Relaxed structures from a DFT study of a Ga dangling bond (backed by three N) near the interface of Si3N4 on the polar faces of Al0.25Ga0.75N

They can include metastable forms and reference structures, such as a clean host or a free molecule. Learned potentials proposed many of the starting structures, and made any amorphous part.

A periodic cell (Al40Ga110H41N292Si100, net moment 1 μB), relaxed in HSE06:
583
Lattice="11.0371 11.4701 0 -11.9201 11.4701 0 -0.3003 -0.2072 23.7841" pbc="T T T"
H -4.184 10.317 0.019
H 7.293 10.317 0.019
N 0.04 6.633 0.532
N -1.722 12.673 0.473
N 9.757 12.673 0.472
N -0.402 18.103 0.532
N -2.305 4.411 0.676
N -2.746 15.881 0.677
N 0.751 3.524 0.834
N 2.123 8.902 0.846
N -0.915 9.683 0.827
N -7.173 11.077 0.768
N 4.305 11.077 0.769
N -4.928 13.452 0.8
N 6.55 13.452 0.8
N -8.088 14.186 0.83
N 3.391 14.186 0.83
N 0.31 14.994 0.834
N -5.831 16.498 0.764
N 5.648 16.498 0.763
N 1.682 20.372 0.845
N -1.357 21.153 0.826
N -3.173 7.374 0.919
N -6.234 8.043 0.914
N 5.244 8.043 0.915
N -3.615 18.844 0.918
N 3.1 5.808 0.962
N -4.007 10.422 1.006
N 7.471 10.421 1.006
N -10.284 11.888 0.957
N 1.195 11.888 0.958
N 2.659 17.278 0.962
Ga -3.176 13.97 1.242
Ga 8.302 13.97 1.242
Ga -1.338 7.859 1.333
Al -2.227 10.971 1.318
Al 9.251 10.971 1.317
Ga -1.78 19.329 1.332
Al 0.406 1.68 1.355
Ga -0.527 4.874 1.392
Ga -3.645 5.575 1.441
Ga 1.788 7.052 1.374
Al 0.839 10.191 1.424
Ga -5.382 11.746 1.422
Ga 6.097 11.745 1.422
Ga -8.557 12.365 1.434
Ga 2.922 12.365 1.434
Al -0.036 13.151 1.355
Ga -6.233 14.663 1.396
Ga 5.246 14.663 1.396
Ga -0.968 16.344 1.393
Ga -4.087 17.045 1.441
Ga 1.346 18.522 1.373
Al 0.397 21.661 1.423
Ga 2.579 4.096 1.457
Al 4.763 6.269 1.454
Ga -4.491 8.632 1.544
Ga 6.988 8.632 1.544
Ga -7.578 9.331 1.494
Ga 3.901 9.331 1.495
Ga 2.138 15.566 1.456
Al 4.322 17.74 1.453
N -2.251 10.938 3.235
N 9.227 10.938 3.234
N 0.357 1.757 3.271
N -2.687 2.517 3.251
N -0.515 4.848 3.306
N -1.377 7.842 3.293
N 0.861 10.076 3.33
N -0.084 13.227 3.272
N -3.128 13.987 3.252
N -0.957 16.318 3.306
N -1.819 19.311 3.292
N 0.419 21.546 3.329
N 2.575 4.055 3.403
N -3.653 5.548 3.365
N -6.652 6.329 3.374
N 4.826 6.329 3.374
N 1.732 7.113 3.371
N -7.581 9.322 3.419
N 3.897 9.322 3.42
N -5.394 11.676 3.37
N 6.085 11.675 3.37
N -8.426 12.426 3.381
N 3.052 12.426 3.381
N -6.259 14.792 3.355
N 5.22 14.792 3.355
N 2.133 15.525 3.403
N -4.095 17.018 3.365
N 1.29 18.583 3.369
N -4.53 8.614 3.451
N 6.948 8.614 3.452
Ga -2.276 4.287 3.949
Al 3.041 5.829 3.919
Ga -0.932 9.648 3.931
Ga -10.234 11.918 3.914
Ga 1.245 11.918 3.915
Ga -1.823 12.713 3.941
Ga 9.656 12.713 3.939
Ga -4.923 13.484 3.926
Ga 6.556 13.484 3.925
Ga -2.718 15.757 3.949
Al 2.599 17.299 3.918
Ga -1.374 21.118 3.93
Ga 0.802 3.522 3.963
Ga -0.034 6.608 3.992
Ga -3.148 7.342 3.977
Al -6.263 8.079 4.013
Al 5.215 8.079 4.014
Al 2.139 8.854 3.997
Ga -4.026 10.435 3.969
Ga 7.453 10.435 3.969
Ga -7.134 11.144 4.034
Ga 4.344 11.144 4.034
Ga -8.017 14.225 3.987
Ga 3.462 14.226 3.987
Ga 0.361 14.992 3.963
Al -5.832 16.526 3.974
Al 5.647 16.526 3.973
Ga -0.475 18.078 3.991
Ga -3.59 18.812 3.977
Al 1.697 20.324 3.995
N 2.999 5.841 5.847
N 2.557 17.312 5.846
N -1.383 1.226 5.891
N 0.774 3.544 5.917
N -2.227 4.299 5.899
N -0.032 6.558 5.942
N -3.144 7.359 5.913
N -6.286 8.128 5.892
N 5.192 8.127 5.893
N -9.315 8.85 5.896
N 2.164 8.851 5.898
N -0.944 9.65 5.882
N -4.056 10.454 5.92
N 7.422 10.454 5.92
N -10.226 11.93 5.888
N 1.253 11.93 5.889
N -1.823 12.696 5.893
N -4.933 13.428 5.899
N 6.546 13.427 5.899
N -8.026 14.219 5.929
N 3.453 14.219 5.929
N 0.333 15.013 5.918
N -2.669 15.769 5.9
N -5.813 16.511 5.859
N 5.666 16.512 5.858
N -0.474 18.027 5.941
N -3.586 18.828 5.913
N -1.386 21.119 5.88
N -7.11 11.128 5.984
N 4.369 11.128 5.985
Ga -2.717 2.497 6.511
Ga 2.569 4.05 6.521
Al -0.496 4.8 6.522
Ga -3.605 5.557 6.497
Ga -6.705 6.319 6.513
Ga 4.773 6.318 6.515
Al 1.722 7.092 6.49
Ga -1.366 7.872 6.533
Ga -4.503 8.643 6.505
Ga 6.975 8.643 6.504
Al -7.584 9.363 6.521
Al 3.895 9.363 6.523
Ga -10.648 10.144 6.543
Ga 0.832 10.145 6.546
Ga -2.268 10.916 6.543
Ga 9.211 10.915 6.542
Al -5.372 11.683 6.53
Al 6.106 11.682 6.53
Ga -3.159 13.967 6.511
Ga -6.253 14.727 6.533
Ga 5.227 14.727 6.531
Ga 2.127 15.521 6.52
Al -0.938 16.27 6.522
Ga -4.047 17.026 6.498
Al 1.28 18.562 6.489
Ga -1.808 19.342 6.533
Ga 0.384 1.737 6.553
Ga -8.468 12.433 6.562
Ga 3.011 12.433 6.562
Ga -0.057 13.207 6.555
N -0.488 4.789 8.418
N -3.652 5.552 8.432
N 1.726 7.092 8.38
N -4.534 8.625 8.449
N 6.945 8.624 8.448
N -7.558 9.325 8.41
N 3.922 9.327 8.413
N -5.383 11.686 8.434
N 6.095 11.684 8.434
N -0.93 16.258 8.418
N -4.095 17.02 8.433
N 1.284 18.562 8.379
N 0.414 1.7 8.521
N -2.722 2.5 8.453
N 2.611 4.004 8.482
N -6.653 6.313 8.473
N 4.826 6.312 8.475
N -1.374 7.908 8.474
N -10.635 10.186 8.514
N 0.845 10.188 8.519
N -2.269 10.912 8.495
N 9.211 10.912 8.493
N -8.498 12.467 8.525
N 2.981 12.469 8.524
N -0.025 13.168 8.526
N -3.164 13.97 8.454
N -6.291 14.751 8.492
N 5.189 14.752 8.489
N 2.169 15.476 8.48
N -1.816 19.378 8.474
Ga -2.281 4.308 9.027
Al -5.373 5.031 9.05
Ga -0.039 6.601 9.024
Ga -3.166 7.358 9.015
Al -6.257 8.087 9.027
Al 5.222 8.087 9.028
Ga -2.722 15.778 9.028
Ga -0.481 18.07 9.024
Ga -3.608 18.826 9.016
Ga -1.392 1.234 9.107
Ga 0.842 3.513 9.129
Ga 3.021 5.811 9.091
Ga -9.326 8.854 9.106
Ga 2.154 8.854 9.108
Ga -4.054 10.408 9.086
Ga 7.426 10.406 9.084
Ga -7.168 11.129 9.061
Ga 4.311 11.131 9.063
Ga -1.833 12.704 9.107
Ga -4.94 13.467 9.091
Ga 6.539 13.467 9.09
Al -8.024 14.223 9.105
Al 3.456 14.226 9.101
Ga 0.402 14.984 9.129
Al -5.816 16.499 9.053
Ga 2.579 17.283 9.088
Ga -0.92 9.691 9.188
Al -10.207 11.92 9.158
Al 1.276 11.921 9.165
Ga -1.362 21.161 9.189
N -5.351 4.997 10.944
N -0.019 6.639 10.948
N -3.138 7.379 10.924
N -6.268 8.078 10.915
N 5.21 8.082 10.916
N -5.793 16.467 10.947
N -0.461 18.108 10.947
N -3.58 18.846 10.924
N -1.415 1.293 11.049
N -2.285 4.312 10.951
N 2.963 5.839 11.038
N 7.429 10.408 11.047
N -7.205 11.032 11
N 4.265 11.044 11.004
N -8.019 14.237 11.011
N 3.46 14.233 11.001
N -2.725 15.78 10.952
N 2.522 17.309 11.036
N 0.817 3.494 11.126
N -9.303 8.802 11.074
N 2.177 8.804 11.076
N -4.051 10.411 11.051
N -10.253 11.912 11.073
N 1.245 11.919 11.088
N -1.852 12.763 11.05
N -4.882 13.45 11.062
N 6.595 13.448 11.061
N 0.378 14.964 11.126
N -0.922 9.751 11.208
N -1.367 21.218 11.208
Ga -0.512 4.863 11.524
Ga -0.952 16.332 11.524
Al 0.351 1.704 11.643
Al -2.694 2.577 11.575
Ga -3.619 5.617 11.58
Ga -6.697 6.267 11.557
Ga 4.781 6.268 11.557
Ga -1.382 7.897 11.602
Ga -4.498 8.593 11.563
Ga 6.982 8.592 11.563
Al -7.555 9.257 11.598
Al 3.925 9.262 11.599
Ga -5.461 11.64 11.594
Ga 6.023 11.635 11.592
Al -0.088 13.176 11.644
Al -3.133 14.046 11.576
Ga -6.252 14.694 11.632
Ga 5.226 14.696 11.627
Ga -4.061 17.086 11.582
Ga -1.825 19.365 11.601
Al 1.667 7.07 11.675
Ga -2.348 11.024 11.749
Ga -8.458 12.421 11.73
Ga 3.033 12.434 11.702
Al 1.225 18.539 11.674
Ga 2.601 4.054 11.785
Ga 9.13 11.024 11.751
Ga 2.163 15.525 11.78
Ga -10.539 10.115 11.861
Ga 0.942 10.115 11.864
H 0.23 1.505 13.222
H -0.204 12.978 13.224
H 3.266 12.589 13.285
N -2.537 2.945 13.382
N -5.828 11.521 13.432
N 5.656 11.494 13.426
N -2.973 14.412 13.382
N -0.684 5.198 13.452
N -3.403 5.767 13.495
N -6.469 6.101 13.455
N 5.009 6.105 13.455
N 1.386 7.156 13.548
N -1.494 7.812 13.495
N -4.505 8.276 13.451
N 6.976 8.274 13.451
N -1.124 16.667 13.452
N -3.844 17.233 13.497
N 0.946 18.623 13.546
N -1.935 19.278 13.494
N -7.426 8.685 13.553
N 4.053 8.687 13.553
N 2.949 4.284 13.66
N -6.341 14.619 13.744
N 5.131 14.608 13.732
N 2.509 15.748 13.658
N -9.91 9.829 13.813
N 1.571 9.831 13.814
N -2.899 11.474 13.808
N 8.579 11.475 13.806
H -0.019 4.534 13.875
Si -2.327 4.565 13.928
H -7.224 9.619 13.942
H 4.258 9.62 13.943
H -5.371 14.886 13.948
H 6.101 14.862 13.944
Si -2.766 16.033 13.928
H -0.458 16.003 13.875
Si -3.089 7.409 14.006
Si -5.995 7.612 14.04
Si 5.485 7.615 14.041
Si -3.53 18.876 14.007
Si -0.22 6.839 14.113
Si -0.661 18.308 14.113
Si -7.372 16.128 14.219
Si 4.109 16.121 14.215
H 0.452 2.651 14.304
Si 2.379 8.346 14.313
H 0.014 14.12 14.306
Si 1.936 19.815 14.312
H -2.161 10.978 14.359
H 9.319 10.984 14.357
Si -4.521 11.196 14.489
Si 6.957 11.195 14.489
Si -6.272 12.847 14.482
Si 5.171 12.824 14.455
Si -3.063 13.195 14.567
Si 8.402 13.197 14.565
N 0.555 3.391 15.008
N 0.117 14.862 15.008
Si 2.173 3.91 15.125
Si -10.579 10.606 15.108
Si 0.9 10.605 15.11
Si 1.735 15.379 15.124
N -4.636 12.863 15.167
N 6.824 12.861 15.151
N -10.387 12.278 15.376
N 1.091 12.276 15.381
N -0.803 10.656 15.531
N -1.244 22.128 15.529
N -2.274 4.318 15.595
N -2.712 15.785 15.595
N -3.021 7.856 15.713
N -8.549 14.221 15.705
N 2.93 14.218 15.708
N -3.461 19.324 15.713
N -1.375 1.841 15.764
N -5.795 7.659 15.752
N 5.685 7.659 15.752
N -4.895 10.184 15.787
N 6.587 10.183 15.788
N 4.221 11.949 15.77
N -7.251 11.962 15.77
N -1.809 13.311 15.766
N -0.392 6.791 15.866
N 4.258 16.31 15.947
N -0.832 18.26 15.865
Si -0.861 3.462 16.024
N -8.675 8.05 16.005
N 2.806 8.049 16.005
Si -1.297 14.932 16.025
N -7.224 16.316 15.951
Si -0.092 0.814 16.133
Si -0.53 12.281 16.137
Si -8.892 12.66 16.141
Si 2.587 12.656 16.144
H -2.438 5.108 16.202
H -2.878 16.575 16.203
N 1.94 5.258 16.254
Si -4.449 8.593 16.289
Si 7.032 8.593 16.289
N 1.503 16.728 16.253
Si -1.678 7.585 16.747
Si -7.111 7.936 16.744
Si 4.37 7.935 16.745
N -10.198 10.026 16.747
N 1.282 10.022 16.748
Si -2.118 19.054 16.747
Si -6.211 10.874 16.777
Si 5.269 10.872 16.776
Si -7.39 14.825 16.844
Si 4.091 14.821 16.843
H -5.5 13.545 16.938
H 5.971 13.532 16.927
Si 0.485 5.755 17.005
Si 0.048 17.225 17.005
Si 3.432 5.403 17.057
Si 2.995 16.871 17.055
Si -0.81 21.674 17.148
Si -0.367 10.201 17.15
Si -8.973 9.166 17.444
Si 2.507 9.164 17.446
N -7.242 9.584 17.372
N 4.239 9.582 17.375
N -0.415 4.218 17.466
N -0.852 15.689 17.467
N -6.233 13.844 17.584
N 5.246 13.836 17.581
H -4.671 6.056 17.697
H -5.111 17.526 17.697
N -1.184 8.918 17.787
N -9.33 12.835 17.785
N 2.15 12.834 17.788
N -1.624 20.389 17.785
N -0.145 0.319 17.857
N -2.08 6.435 17.943
N -0.584 11.787 17.861
N -2.52 17.904 17.942
N 4.047 6.711 17.953
N -4.403 8.776 18.004
N 7.078 8.774 18.005
N -5.081 11.599 18.032
N 6.399 11.597 18.032
N 3.608 18.18 17.951
N 3.49 4.015 18.061
N 3.053 15.483 18.061
H -9.89 12.099 18.185
H 1.591 12.098 18.191
N 0.6 6.752 18.439
N 0.16 18.222 18.438
H -3.177 13.619 18.529
H 8.302 13.619 18.525
Si -3.55 5.998 18.651
Si -4.115 10.368 18.73
Si 7.365 10.367 18.729
Si -3.99 17.468 18.65
Si -9.248 14.207 18.796
Si 2.232 14.208 18.797
Si -1.419 3.896 18.905
Si -1.858 15.367 18.905
N -1.829 2.215 18.977
Si -6.021 12.759 19.012
Si 5.46 12.757 19.01
N -2.268 13.685 18.976
N -3.125 4.436 19.2
Si -0.913 6.519 19.227
N 2.108 8.85 19.183
N -9.371 8.85 19.182
N -3.565 15.905 19.2
Si -1.353 17.989 19.227
Si -1.115 0.69 19.273
Si -1.556 12.16 19.275
N -2.505 10.679 19.351
N 8.975 10.678 19.35
Si -1.374 9.303 19.486
Si -1.814 20.773 19.485
Si -4.98 8.131 19.567
Si 6.5 8.13 19.567
Si 4.27 6.286 19.672
Si 3.829 17.756 19.67
N 1.302 3.036 19.826
Si 1.6 7.27 19.786
N -6.942 11.411 19.81
N 4.538 11.412 19.811
N 0.86 14.507 19.826
Si 1.159 18.741 19.785
N -0.548 4.984 19.931
N -0.988 16.455 19.931
N -8.102 13.769 19.976
N 3.373 13.77 19.979
N -6.499 16.382 20.028
N 4.979 16.383 20.029
N 2.56 5.867 20.126
N -3.983 6.868 20.099
N -6.586 7.933 20.118
N 4.893 7.932 20.12
N 2.119 17.337 20.125
N -4.424 18.337 20.1
N -1.585 7.78 20.169
N -4.841 9.76 20.169
N 6.639 9.759 20.169
N -5.523 13.961 20.227
N 5.954 13.961 20.225
N -2.025 19.25 20.168
Si -4.375 4.061 20.295
Si -4.816 15.532 20.295
N -0.028 9.895 20.435
Si -9.761 10.069 20.421
Si 1.717 10.068 20.422
N -9.783 11.795 20.357
N 1.696 11.794 20.358
N -0.469 21.365 20.434
Si 1.125 4.664 20.468
Si 0.684 16.134 20.468
Si -7.026 14.844 20.612
Si 4.452 14.844 20.612
Si -6.697 9.746 20.651
Si 4.783 9.746 20.651
Si -8.15 12.207 20.653
Si 3.329 12.207 20.654
Si 1.127 1.605 20.905
Si 0.686 13.075 20.905
N -0.491 0.94 20.997
H -0.385 10.707 20.952
N -0.932 12.41 20.997
H -0.827 22.177 20.951
Si -2.789 7.378 21.319
H 0.147 8.225 21.348
Si -3.23 18.848 21.318
H -0.294 19.695 21.347
N 0.693 7.366 21.398
N 0.252 18.837 21.398
N -8.34 9.894 21.516
N 3.14 9.894 21.516
Si -4.218 10.095 21.767
Si 7.261 10.094 21.767
N -4.133 4.327 22.034
N -3.546 11.749 22.02
N 7.932 11.748 22.02
N -4.575 15.798 22.034
N 0.771 4.831 22.182
N -1.936 6.032 22.212
N -3.282 8.745 22.176
N 8.198 8.745 22.175
N 0.331 16.302 22.181
N -2.377 17.503 22.212
N -5.949 10.153 22.253
N 5.53 10.153 22.253
H -4.352 12.298 22.335
H 7.127 12.297 22.336
N -7.855 12.414 22.331
N 3.625 12.414 22.331
N -7.414 15.117 22.268
N 4.065 15.117 22.268
Si -1.668 1.257 22.376
N 1.666 2.3 22.394
N -1.372 3.036 22.382
H -6.017 6.142 22.394
H 5.461 6.142 22.394
Si -2.109 12.727 22.377
N 1.225 13.77 22.394
N -1.813 14.507 22.382
Si -0.17 6.241 22.492
Si -0.611 17.711 22.492
Si -2.523 4.408 22.688
Si -2.964 15.878 22.688
Si -7.428 10.832 22.803
Si 4.051 10.831 22.803
Si -6.159 16.222 22.793
Si 5.32 16.222 22.793
Si 0.367 3.352 22.895
Si -8.5 13.885 22.894
Si 2.979 13.885 22.894
Si -0.074 14.822 22.895
H 1.891 8.683 23.61
H -1.263 9.458 23.59
H 1.45 20.153 23.609
H -1.705 20.928 23.588
H -3.526 7.33 23.694
H -6.504 7.887 23.679
H 4.974 7.887 23.68
H -3.969 18.8 23.693
